Relaxed surfaces of Al3Li3Ag2Br2Se6 (I-43m)

Miller indices refer to the conventional cell with roughly a = 11.5 Å. A slab's termination, or an adsorbate's site, needn't be the most stable one. Unless it was free, the lattice is the bulk crystal's, which may come from another functional.

A (110) slab (8 Ag, 12 Al, 8 Br, 12 Li and 24 Se atoms), relaxed in r2SCAN+rVV10 with the first 27 atoms held:
64
Lattice="10.0062 0 0 -3.3354 9.4339 0 0 0 30.772" pbc="T T F"
Br 5.896 8.338 11.429
Br 2.325 0 13.327
Ag 5.046 0 13.327
Br -0.775 2.192 13.327
Li 1.694 2.395 13.327
Se 5.744 4.56 13.327
Ag -1.682 4.758 13.327
Se 2.385 6.936 13.327
Li 4.977 7.038 13.327
Br 5.896 8.338 15.226
Li 8.312 1.198 15.402
Al 5.003 3.538 15.37
Se 2.606 3.686 15.385
Al 1.668 5.896 15.37
Li -1.642 8.236 15.402
Se 5.72 1.249 15.491
Se -0.729 5.809 15.491
Se 5.942 4.656 17.277
Se 2.409 7.154 17.277
Al 5.003 0 17.412
Ag 1.653 2.338 17.377
Al -1.668 4.717 17.412
Ag 4.989 7.055 17.448
Se 9.08 2.437 17.548
Se -0.729 9.373 17.548
Se 5.942 1.092 19.334
Se -0.951 5.966 19.334
Se 5.978 8.455 6.918
Se 5.838 0.834 7.212
Se -1.16 5.783 7.212
Al 8.027 0.75 7.873
Al -1.968 7.818 7.873
Ag 5.08 7.184 9.049
Se 9.041 2.387 9.205
Al 8.227 4.699 9.22
Se -0.763 9.319 9.205
Al 1.688 9.323 9.22
Se 5.859 4.681 9.341
Se 2.46 7.084 9.341
Ag 1.539 2.177 9.594
Se 5.659 1.235 11.134
Se -0.722 5.747 11.134
Al 5.017 3.56 11.255
Se 2.614 3.696 11.298
Al 1.684 5.917 11.255
Li 8.211 1.178 11.372
Li -1.627 8.134 11.372
Li 4.998 3.521 19.33
Li 1.654 5.886 19.33
Se 5.95 8.415 19.405
Al 8.395 1.222 19.571
Al -1.646 8.322 19.571
Br 2.464 3.485 19.824
Ag 8.329 4.226 20.962
Ag 1.208 9.261 20.962
Li 4.865 6.881 21.15
Br 5.594 4.554 21.543
Br 2.429 6.792 21.543
Se 8.678 1.915 21.77
Se -1.087 8.82 21.77
Li 3.868 2.743 21.993
Li 1.297 4.562 21.993
Li 0.985 1.393 22.396
Br 2.188 3.095 23.691

A (100) slab (8 Ag, 12 Al, 8 Br, 12 Li and 24 Se atoms), relaxed in r2SCAN+rVV10 with the first 24 atoms held:
64
Lattice="11.5541 0 0 0 11.5541 0 0 0 26.0041" pbc="T T F"
Se 4.322 4.322 11.376
Se 7.232 7.232 11.376
Br 1.342 1.342 11.456
Br 10.212 10.212 11.456
Se 7.04 1.455 11.568
Se 10.099 4.514 11.568
Se 1.455 7.04 11.568
Se 4.514 10.099 11.568
Li 0 0 13.047
Al 5.777 0 13.002
Ag 2.914 2.914 13.027
Ag 8.691 2.864 12.977
Al 0 5.777 13.002
Li 5.777 5.777 12.957
Ag 8.641 8.641 13.027
Ag 2.864 8.691 12.977
Se 4.322 1.263 14.436
Se 1.263 4.322 14.436
Se 10.291 7.232 14.436
Se 7.232 10.291 14.436
Br 7.119 4.435 14.548
Br 4.435 7.119 14.548
Se 10.099 1.455 14.628
Se 1.455 10.099 14.628
Li 7.481 6.275 7.447
Br 0.627 9.992 7.961
Se 9.596 7.102 8.347
Se 4.818 1.557 8.416
Ag 2.638 8.668 8.377
Se 1.301 4.814 8.514
Br 10.128 1.519 8.712
Ag 2.718 2.829 8.687
Se 6.988 10.075 8.695
Se 7.479 4.165 8.829
Se 4.449 7.102 8.807
Li 0.208 0.051 9.704
Li 11.203 8.348 9.715
Li 11.501 3.183 9.916
Al 5.661 11.547 9.903
Li 8.746 11.523 9.935
Al 5.795 3.093 9.989
Al 2.814 5.688 10.032
Al 8.71 5.835 10.029
Al 5.853 8.551 10.081
Al 0.076 8.781 15.923
Al 8.591 0.089 15.972
Al 0.018 2.684 16.015
Al 2.933 11.496 15.976
Li 5.723 2.594 16.088
Li 2.969 5.809 16.069
Al 11.438 5.784 16.101
Li 5.986 5.726 16.3
Li 5.426 8.984 16.289
Se 1.702 1.612 17.175
Se 10.226 10.229 17.197
Ag 8.495 2.948 17.317
Br 4.351 4.258 17.292
Se 1.211 7.256 17.309
Se 7.078 0.963 17.49
Se 10.595 4.22 17.588
Ag 8.415 8.663 17.627
Se 3.819 10.229 17.657
Br 6.404 7.339 18.044
Li 1.704 11.057 18.557

A (110) slab (8 Ag, 12 Al, 8 Br, 12 Li and 24 Se atoms), relaxed in r2SCAN+rVV10 with the first 31 atoms held:
64
Lattice="10.0062 0 0 -3.3354 9.4339 0 0 0 28.9543" pbc="T T F"
Ag 4.989 0.041 11.421
Se 9.055 2.219 11.421
Li 1.642 2.322 11.421
Ag -1.624 4.717 11.421
Br 5.66 4.717 11.421
Br 2.56 6.909 11.421
Li 5.029 7.112 11.421
Se -0.927 9.277 11.421
Br 2.56 3.621 13.319
Al 8.338 1.179 13.463
Li 5.029 3.519 13.495
Li 1.642 5.915 13.495
Al -1.668 8.255 13.463
Se 5.942 8.403 13.478
Se 5.942 1.092 13.584
Se -0.951 5.966 13.584
Se 9.08 2.437 15.37
Se -0.729 9.373 15.37
Al 5.003 0 15.506
Ag 1.653 2.338 15.541
Al -1.668 4.717 15.506
Ag 4.989 7.055 15.47
Se 5.942 4.656 15.642
Se 2.409 7.154 15.642
Se 5.72 1.249 17.427
Se -0.729 5.809 17.427
Li 8.312 1.198 17.516
Al 5.003 3.538 17.548
Se 2.606 3.686 17.533
Al 1.668 5.896 17.548
Li -1.642 8.236 17.516
Se 5.932 4.6 7.016
Se 2.359 7.126 7.016
Se 8.982 2.409 7.465
Se -0.723 9.271 7.465
Ag 4.776 6.754 7.686
Ag 1.42 2.008 7.969
Al 7.963 4.49 7.966
Al 1.578 9.004 7.966
Li 5.035 3.679 9.182
Li 1.79 5.973 9.182
Se 5.937 1.21 9.299
Se -0.838 6.001 9.299
Al 8.356 1.139 9.385
Al -1.711 8.257 9.385
Se 5.91 8.358 9.363
Br 2.608 3.689 9.561
Br 5.872 8.305 17.759
Se 5.862 4.553 19.543
Se 2.338 7.044 19.543
Br 9.152 2.206 19.603
Li 1.614 2.282 19.59
Br -0.971 9.364 19.603
Li 4.945 6.993 19.709
Ag 5.118 0.358 19.832
Ag -1.369 4.945 19.832
Al 4.744 3.124 21.064
Al 1.364 5.514 21.064
Li 8.051 0.896 21.422
Li -1.838 7.889 21.422
Se 2.504 3.54 21.691
Br 5.718 8.086 21.78
Se 5.67 1.347 22.13
Se -0.62 5.794 22.13

A (321) slab (16 Ag, 24 Al, 16 Br, 24 Li and 48 Se atoms), relaxed in r2SCAN+rVV10 with the first 48 atoms held:
128
Lattice="10.0062 0 0 -3.3354 24.9597 0 0 0 26.0969" pbc="T T F"
Se 2.385 14.735 10.985
Al 1.668 2.229 11.122
Se 9.277 2.374 11.088
Al 8.338 8.468 11.122
Li 4.977 14.715 11.086
Li 1.642 20.913 11.135
Se -0.951 20.816 11.168
Se 5.942 8.455 11.271
Se 9.08 6.27 11.74
Li 4.977 0.028 11.919
Ag 1.653 6.232 11.935
Li -1.642 12.452 11.87
Se 2.409 18.572 11.946
Ag 4.989 18.758 11.881
Se 2.385 0.106 11.986
Br 5.896 12.606 12.004
Br 2.56 22.763 12.503
Se 2.606 3.909 12.558
Se -0.729 10.13 12.581
Al 5.003 4.011 12.666
Al 1.668 10.251 12.666
Br 5.896 16.334 12.721
Li -1.642 16.526 12.654
Li 5.029 22.724 12.703
Ag 8.324 1.752 13.412
Al 5.003 8.023 13.438
Se 2.606 8.158 13.376
Br -1.011 14.263 13.438
Ag 1.711 14.263 13.438
Al -1.668 20.503 13.438
Se 5.744 1.901 13.541
Se 5.942 20.46 13.581
Se 5.72 5.821 14.073
Li 8.312 5.801 14.174
Li 4.977 11.999 14.223
Al 1.668 18.274 14.21
Se -0.729 18.419 14.176
Al -1.668 24.514 14.21
Se 2.385 11.902 14.256
Se 5.942 24.501 14.359
Se -0.927 22.315 14.828
Li 1.694 3.538 14.958
Se 5.744 9.657 15.034
Ag 8.324 9.844 14.969
Li 4.977 16.073 15.007
Ag 1.653 22.278 15.023
Br 9.231 3.692 15.091
Se 2.385 16.151 15.074
Se 6.301 24.807 7.113
Se -1.429 19.8 7.244
Br 5.337 7.814 7.255
Li -2.404 22.382 7.339
Se 2.486 13.069 7.387
Ag 7.372 6.435 7.659
Se 5.942 11.359 7.691
Se -0.14 23.557 7.796
Al 1.658 0.292 7.941
Se 8.839 4.503 7.978
Al 4.668 13.313 8.019
Ag 0.834 20.371 7.996
Se 2.442 17.459 8.194
Li 1.238 4.732 8.266
Li 2.216 23.518 8.467
Se 5.758 15.284 8.636
Se 2.336 2.449 8.814
Se -1.123 8.925 8.811
Al 8.008 11.067 8.758
Al 4.629 17.41 8.877
Br 2.949 21.279 8.991
Li 1.462 8.915 9.054
Br 2.407 6.687 9.248
Ag -1.761 15.186 9.201
Ag 4.79 2.542 9.4
Li 4.933 6.744 9.429
Li 8.761 0.256 9.451
Se -0.745 12.883 9.502
Se 5.872 19.213 9.502
Al -1.695 19.257 9.464
Al 1.7 12.893 9.605
Br 6.273 0.419 9.797
Ag 5.162 10.669 10.12
Ag -1.377 23.256 10.081
Al 8.363 4.451 10.244
Al 1.593 16.972 10.336
Se -0.781 17.158 10.362
Se 5.927 4.533 10.511
Se 2.492 10.796 10.465
Br 5.924 22.993 10.456
Br 5.979 13.898 15.488
Br -0.548 7.404 15.623
Se 2.607 1.189 15.672
Al 5.058 1.338 15.777
Li 1.92 7.362 15.81
Se 2.641 19.855 15.769
Al 5.186 20.155 15.809
Li -1.571 13.681 15.913
Ag 4.951 4.716 16.27
Se 2.679 24.174 16.4
Ag -1.542 17.638 16.491
Al 1.761 11.273 16.551
Al 5.104 24.089 16.584
Br 2.295 5.132 16.743
Se 5.665 17.96 16.681
Se -0.662 11.307 16.883
Al 3.338 17.802 16.897
Li 8.35 5.929 17.324
Al 1.374 15.312 17.315
Li 0.152 2.881 17.435
Al 4.94 9.312 17.365
Se 5.648 21.854 17.352
Se 2.587 9.224 17.454
Ag 4.661 12.949 17.519
Li -1.661 21.848 17.473
Al 7.655 9.8 17.62
Se -0.92 15.397 17.596
Se 5.285 2.636 17.712
Ag 1.525 0.157 17.808
Se 2.212 13.161 17.947
Se 6.63 7.709 18.088
Se 9.087 0.621 18.265
Br -0.917 19.618 18.268
Li 4.784 0.033 18.487
Li 7.583 2.567 18.538
Se 5.962 11.075 18.633
Se 2.446 16.859 18.801
Li -0.066 17.479 18.925
Br 9.06 4.428 19.038
Br -0.302 23.392 19.045

A (210) slab (16 Ag, 24 Al, 16 Br, 24 Li and 48 Se atoms), relaxed in r2SCAN+rVV10 with the first 56 atoms held:
128
Lattice="11.5541 0 0 0 25.8358 0 0 0 27.3988" pbc="T T F"
Se 10.099 8.487 11.604
Br 10.212 21.269 11.625
Se 1.455 1.78 11.671
Se 4.322 8.23 11.69
Br 7.119 14.719 11.807
Se 1.263 14.87 11.757
Se 4.514 21.319 11.776
Se 7.232 1.866 11.929
Al 2.889 0 12.408
Al 8.666 0 12.408
Li 0 6.479 12.367
Al 5.777 6.459 12.408
Li 2.843 12.918 12.408
Li 8.711 12.918 12.408
Li 0 19.357 12.448
Al 5.777 19.377 12.408
Se 7.232 23.97 12.886
Se 4.514 4.517 13.039
Br 7.119 11.117 13.008
Se 1.263 10.966 13.058
Se 4.322 17.606 13.125
Se 1.455 24.056 13.144
Br 10.212 4.567 13.19
Se 10.099 17.349 13.211
Li 0 2.543 13.679
Al 5.777 2.584 13.699
Ag 8.691 9.009 13.711
Ag 2.914 9.076 13.688
Al 0 15.501 13.699
Li 5.777 15.542 13.72
Ag 2.864 21.949 13.666
Ag 8.641 21.972 13.733
Se 4.322 0.736 14.188
Br 4.435 13.518 14.208
Se 10.099 0.479 14.273
Se 7.04 7.119 14.341
Se 7.232 19.865 14.255
Br 1.342 6.968 14.391
Se 10.291 13.568 14.359
Se 1.455 19.951 14.512
Li 2.934 5.167 14.991
Li 8.62 5.167 14.991
Al 0 11.626 14.991
Li 5.777 11.606 15.032
Al 2.889 18.085 14.991
Al 8.666 18.085 14.991
Al 0 24.544 14.991
Li 5.777 24.564 14.951
Se 1.455 16.219 15.47
Se 7.04 3.215 15.642
Br 1.342 3.366 15.591
Se 10.291 22.602 15.623
Se 10.099 9.856 15.709
Se 7.232 16.305 15.728
Se 4.322 9.598 15.795
Br 4.435 22.652 15.774
Br 9.581 19.94 7.801
Se 9.777 7.055 7.993
Se 9.876 15.801 8.827
Li 10.771 18.092 8.763
Se 10.302 3.242 8.874
Se 6.858 9.353 8.956
Se 6.5 22.675 8.962
Br 1.247 22.778 9.033
Al 10.904 5.512 9.177
Li 11.09 21.099 9.236
Ag 8.491 11.109 9.292
Ag 8.211 24.365 9.265
Se 1.495 9.82 9.369
Li 7.766 20.522 9.468
Al 8.438 7.859 9.823
Li 2.869 21.165 9.884
Br 1.246 19.02 10.046
Li 5.56 14.368 10.068
Se 1.443 5.847 10.257
Br 4.165 12.454 10.334
Al 11.015 14.536 10.265
Al 11.09 1.66 10.385
Al 2.365 8.024 10.447
Se 10.284 12.298 10.478
Se 6.731 18.492 10.474
Se 10.104 25.395 10.493
Se 7.227 5.923 10.618
Se 4.116 25.128 10.567
Li 5.694 10.484 10.898
Ag 8.787 16.985 10.943
Ag 8.726 3.776 10.958
Al 5.658 23.377 11.041
Al 0.001 10.334 11.127
Li 0.151 23.302 11.163
Ag 2.688 3.958 11.425
Ag 2.372 17.205 11.565
Ag 8.149 0.88 15.833
Ag 8.466 14.127 15.974
Li 5.929 20.619 16.236
Al 5.778 7.751 16.272
Ag 2.949 14.309 16.441
Al 11.435 20.544 16.358
Ag 3.01 1.1 16.456
Li 11.471 7.601 16.501
Se 1.45 12.162 16.781
Se 9.893 18.793 16.831
Se 4.507 5.787 16.921
Se 4.327 18.526 16.906
Se 0.954 25.429 16.925
Al 8.142 10.061 16.952
Al 5.312 16.425 17.013
Al 5.238 3.549 17.134
Br 9.942 5.631 17.065
Se 7.22 12.238 17.142
Li 11.337 3.717 17.331
Br 7.023 24.901 17.353
Li 8.646 22.756 17.515
Al 2.661 10.226 17.576
Li 1.989 23.399 17.931
Se 7.272 8.265 18.03
Ag 2.714 6.976 18.107
Ag 2.434 19.556 18.134
Al 5.126 12.573 18.222
Li 5.313 22.822 18.163
Se 1.081 8.732 18.442
Br 7.024 21.143 18.366
Se 0.723 21.245 18.437
Se 4.525 14.843 18.525
Se 4.099 2.284 18.572
Li 4.994 25.829 18.636
Se 4 11.03 19.406
Br 3.804 23.98 19.597

A (211) slab (12 Ag, 18 Al, 12 Br, 18 Li and 36 Se atoms), relaxed in r2SCAN+rVV10 with the first 40 atoms held:
96
Lattice="10.0062 0 0 0 16.34 0 0 0 28.6247" pbc="T T F"
Br 5.896 0 11.787
Se 5.72 8.17 11.814
Ag 8.324 4.05 11.933
Li 8.312 8.17 11.917
Ag 8.324 12.29 11.933
Li 8.365 0 11.991
Se 5.744 4.221 12.032
Se 5.744 12.119 12.032
Al 1.668 2.042 13.133
Li 1.694 6.095 13.115
Li 1.694 10.244 13.115
Al 1.668 14.297 13.133
Br 9.231 6.272 13.216
Br 9.231 10.068 13.216
Se 9.277 2.057 13.281
Se 9.277 14.283 13.281
Se 2.409 0 14.156
Se 2.606 3.949 14.251
Al 5.003 4.085 14.312
Br 2.325 8.17 14.312
Ag 5.046 8.17 14.312
Al 5.003 12.255 14.312
Se 2.606 12.391 14.251
Ag 4.989 0 14.353
Se 5.942 2.164 15.405
Se 5.942 14.176 15.405
Al 8.338 2.042 15.492
Li 8.312 6.095 15.51
Li 8.312 10.244 15.51
Al 8.338 14.297 15.492
Se 5.72 6.006 15.561
Se 5.72 10.333 15.561
Se 9.055 0 16.531
Br 9.231 8.17 16.504
Li 1.642 0 16.634
Se 9.08 3.949 16.749
Ag 1.653 4.12 16.65
Li 1.694 8.17 16.708
Ag 1.653 12.22 16.65
Se 9.08 12.391 16.749
Se 2.157 3.409 7.205
Se 2.157 12.931 7.205
Ag 4.399 4.283 7.828
Ag 4.399 12.057 7.828
Li 4.221 0 8.068
Br 5.787 1.899 8.372
Br 5.787 14.441 8.372
Li 8.181 2.121 8.576
Se 5.838 6.226 8.574
Se 5.838 10.114 8.574
Li 8.181 14.219 8.576
Al 8.04 6.107 9.262
Al 8.04 10.233 9.262
Br 8.998 0 9.431
Al 1.782 4.001 9.373
Se 9.195 8.17 9.432
Al 1.782 12.338 9.373
Se 9.296 4.193 9.465
Se 9.296 12.147 9.465
Ag 1.761 8.17 9.931
Ag 1.563 0 10.067
Se 2.553 5.92 10.665
Se 2.553 10.42 10.665
Li 5.026 2.098 10.819
Al 4.932 6.126 10.825
Al 4.932 10.214 10.825
Li 5.026 14.242 10.819
Se 2.449 2.206 10.852
Se 2.449 14.134 10.852
Li 5.064 2.229 17.932
Se 2.697 6.129 17.887
Se 2.697 10.211 17.887
Li 5.064 14.111 17.932
Br 2.563 1.904 17.963
Al 5.159 6.148 17.955
Al 5.159 10.192 17.955
Br 2.563 14.436 17.963
Br 5.771 0 18.766
Se 5.953 8.17 18.895
Al 8.32 3.925 19.077
Al 8.32 12.415 19.077
Ag 8.66 0 19.19
Se 5.924 4.283 19.167
Se 5.924 12.057 19.167
Ag 8.612 8.17 19.27
Al 1.443 6.611 19.818
Al 1.443 9.729 19.818
Li 1.266 1.69 20.131
Li 1.266 14.65 20.131
Se 9.315 5.867 20.216
Se 9.315 10.473 20.216
Se 8.909 2.201 20.468
Se 8.909 14.139 20.468
Li 4.74 0 20.916
Se 2.325 8.17 21.284
Br 2.439 0 21.535

A (310) slab (12 Ag, 18 Al, 12 Br, 18 Li and 36 Se atoms), relaxed in r2SCAN+rVV10 with the first 40 atoms held:
96
Lattice="11.5541 0 0 -5.7771 18.2687 0 0 0 25.4562" pbc="T T F"
Se -1.455 10.115 10.732
Se 10.099 1.089 10.949
Ag 2.864 5.496 10.933
Ag 8.641 5.465 10.87
Se 4.322 9.872 10.854
Li -2.843 14.615 10.901
Li 2.843 14.615 10.901
Se 4.322 0.846 11.07
Se 1.455 3.485 11.747
Li 0 8.235 11.772
Al 5.777 8.221 11.815
Se 1.263 12.775 11.821
Br 7.119 12.917 11.75
Al 0 17.355 11.815
Li 5.777 17.398 11.829
Se 7.232 3.606 11.99
Br 4.435 15.464 12.599
Al 2.889 1.827 12.728
Al 8.666 1.827 12.728
Se 4.514 6.387 12.715
Ag -2.864 10.93 12.744
Ag 2.914 10.993 12.712
Se -1.263 15.535 12.741
Br -1.342 6.459 12.857
Se 7.232 0.047 13.466
Li 0 4.524 13.627
Al 5.777 4.567 13.642
Se 7.04 9.148 13.635
Al 0 13.701 13.642
Se 1.455 0.169 13.709
Br 1.342 9.005 13.706
Li 5.777 13.687 13.684
Se 4.322 2.808 14.386
Se 10.099 2.565 14.507
Ag -2.914 16.426 14.523
Li 2.934 7.307 14.555
Li 8.62 7.307 14.555
Se -1.455 12.05 14.602
Ag 2.864 16.458 14.587
Se 4.322 11.807 14.724
Se -1.455 17.155 6.829
Se -1.783 8.044 7.374
Li 3.22 2.918 7.796
Br 7.029 2.488 7.934
Se 6.941 10.609 7.958
Se 1.166 1.665 8.1
Ag -2.991 12.408 8.076
Se 1.495 11.132 8.343
Li 7.085 4.996 8.515
Li 5.779 15.528 8.475
Al -0.526 16.032 8.495
Ag 3.176 0.074 8.799
Br 4.491 4.74 8.835
Al -0.62 6.687 8.771
Se -1.284 4.481 9.026
Al 8.512 9.242 9.018
Br 4.227 13.811 8.96
Se -1.232 13.809 9.071
Ag 8.08 0.65 9.41
Al 2.349 9.48 9.653
Se 1.416 7.324 9.843
Li 5.733 11.924 9.761
Al 0.138 2.654 9.909
Se 1.286 16.575 9.943
Li 5.687 2.774 10.034
Al -0.018 11.907 9.985
Se 7.192 7.466 10.061
Br -4.299 16.414 10.114
Br 1.533 5.459 15.313
Se 1.444 14.429 15.384
Li 5.704 0.939 15.547
Al 0.168 1.024 15.515
Se 7.049 5.366 15.516
Al 5.761 10.011 15.471
Se -4.325 14.57 15.61
Li -0.046 9.974 15.703
Al -3.416 12.412 15.812
Ag 8.071 3.065 16.051
Se 4.595 17.358 16.334
Se 4.541 8.117 16.393
Al 2.748 12.653 16.45
Br -1.517 8.046 16.506
Br -1.29 17.356 16.569
Ag 3.04 3.353 16.735
Al 5.23 15.16 16.73
Li -0.008 6.257 16.929
Li 0.988 16.6 16.861
Al 5.232 5.896 16.975
Se 7.279 10.764 17.12
Ag 2.777 9.504 17.394
Se 0.836 2.026 17.454
Se 1.159 11.308 17.508
Br 7.481 1.082 17.647
Li 10.044 1.119 18.002
Se 4.002 13.85 18.111
Se 4.293 4.695 18.568

A (431) slab (20 Ag, 30 Al, 20 Br, 30 Li and 60 Se atoms), relaxed in r2SCAN+rVV10 with the first 63 atoms held:
160
Lattice="10.0062 0 0 3.3354 34.0144 0 0 0 25.3196" pbc="T T F"
Li 1.642 8.202 10.743
Al 5.003 16.68 10.716
Al 8.338 25.184 10.716
Se 5.942 25.324 10.666
Li 11.7 33.723 10.707
Se 9.055 8.273 10.817
Br 9.231 33.526 10.756
Se 2.606 16.653 10.863
Br 2.56 5.933 11.123
Se 5.744 14.434 11.132
Se 9.055 22.933 11.148
Li 11.648 22.905 11.247
Li 5.029 5.877 11.318
Ag 8.324 14.379 11.322
Ag 5.046 31.398 11.283
Br 12.331 31.398 11.283
Se 9.277 12.009 11.732
Al 8.338 3.598 11.849
Al 1.668 12.101 11.849
Li 5.029 20.579 11.822
Se 5.72 28.973 11.883
Li 8.312 29.073 11.858
Se 5.942 3.542 11.987
Br 2.56 20.72 11.969
Se 5.942 18.202 12.319
Al 1.668 1.308 12.416
Se 9.277 1.456 12.394
Ag 4.989 9.784 12.386
Al 8.338 18.315 12.416
Ag 11.659 26.859 12.406
Se 2.409 9.921 12.529
Se 9.08 26.667 12.453
Se 9.277 16.166 12.932
Al 8.338 7.522 12.982
Al 1.668 16.026 12.982
Br 2.56 24.368 13.022
Li 5.029 24.565 12.973
Li 8.312 33.059 13.009
Se 5.942 7.496 13.129
Se 5.72 33.13 13.083
Se 9.08 5.276 13.398
Se 2.385 13.775 13.414
Br 9.231 30.79 13.388
Li 4.977 13.747 13.513
Br 5.66 22.24 13.548
Ag 8.382 22.24 13.548
Ag 1.653 5.222 13.588
Li 11.7 30.734 13.584
Se 2.606 2.851 13.998
Al 5.003 2.944 14.115
Li 8.365 11.422 14.088
Se 9.055 19.815 14.149
Li 11.648 19.915 14.124
Al 5.003 28.454 14.115
Br 5.896 11.563 14.235
Se 12.613 28.399 14.253
Se 9.277 9.044 14.585
Ag 8.324 0.626 14.652
Al 1.668 9.158 14.681
Se 2.409 17.509 14.719
Ag 4.989 17.701 14.672
Al 8.338 26.165 14.681
Se 5.942 26.312 14.66
Br 2.279 1.367 6.596
Se 12.492 30.492 7.086
Se 5.534 13.698 7.339
Se 5.991 2.182 7.423
Se 9.156 21.664 7.418
Li 5.505 4.545 7.547
Se 2.644 19.799 7.542
Li 7.901 13.073 7.643
Se 8.808 10.734 7.764
Al 4.511 30.444 7.948
Se 5.574 28.269 7.961
Al 11.332 21.643 8.081
Se 9.129 0.139 8.367
Br 2.425 8.528 8.369
Se 5.415 17.164 8.379
Al 1.479 0.422 8.522
Al 8.008 2.17 8.475
Ag 1.191 10.966 8.457
Se 9.21 25.72 8.538
Br 9.375 15.104 8.576
Ag 8.013 27.981 8.555
Li 4.73 9.098 8.715
Al 4.68 19.324 8.675
Br 5.477 6.548 8.808
Se 2.468 23.598 8.829
Se 5.809 32.208 8.838
Li 7.975 17.04 8.856
Li 8.332 32.18 8.963
Li 1.736 14.852 9.175
Al 11.417 25.675 9.229
Li 11.671 29.995 9.321
Al 5.064 12.872 9.39
Ag 4.945 23.429 9.382
Ag 7.993 6.412 9.545
Se 5.946 21.139 9.476
Se 9.014 4.035 9.556
Al 8.375 21.178 9.602
Se 2.643 12.625 9.721
Br 9.224 29.981 9.684
Ag 5.253 2.151 9.896
Ag 11.821 18.965 9.932
Li 1.544 4.083 9.96
Al 8.345 10.536 10.012
Se 12.596 27.48 10.035
Al 5.039 27.491 10.131
Se 2.523 1.762 10.235
Se 5.938 10.734 10.177
Se 9.153 19.021 10.23
Se 5.761 0.701 14.711
Se 2.621 6.947 15.169
Al 5.037 6.962 15.31
Li 8.242 15.454 15.304
Al 5.026 32.296 15.252
Se 12.606 32.33 15.27
Se 9.183 24.001 15.361
Br 5.759 15.107 15.465
Br 2.815 21.745 15.527
Li 11.871 24.137 15.533
Se 5.919 4.576 15.557
Br 9.067 13.182 15.657
Se 5.75 30.049 15.735
Li 8.555 4.544 15.983
Ag 1.959 13.004 15.995
Ag 8.385 30.228 15.971
Li 5.223 21.393 16.093
Se 9.186 27.74 16.234
Li 6.767 12.777 16.293
Al 8.12 19.119 16.33
Al 11.558 27.718 16.368
Al 8.074 33.53 16.416
Ag 7.912 8.084 16.503
Se 2.154 10.49 16.494
Br 9.236 2.232 16.591
Li 1.665 2.36 16.553
Al 11.303 16.449 16.566
Se 5.848 19.104 16.624
Ag 4.832 25.101 16.626
Li 4.585 10.313 16.883
Al 7.929 22.781 16.998
Al 11.426 31.274 16.966
Se 5.847 33.696 17.008
Se 9.117 17.09 17.084
Ag 11.015 21.165 17.062
Ag 4.281 4.337 17.337
Se 5.538 7.956 17.306
Se 12.51 25.842 17.346
Li 1.65 6.22 17.469
Li 4.467 14.296 17.525
Li 4.188 27.954 17.518
Br 9.284 6.065 17.716
Se 9.305 31.996 17.707
Se 5.878 23.173 17.825
Se 2.122 14.837 17.877
Se 8.824 20.847 18.001
Se 12.095 29.389 18.071
Br 5.518 12.226 18.237
Br 2.206 3.849 18.541
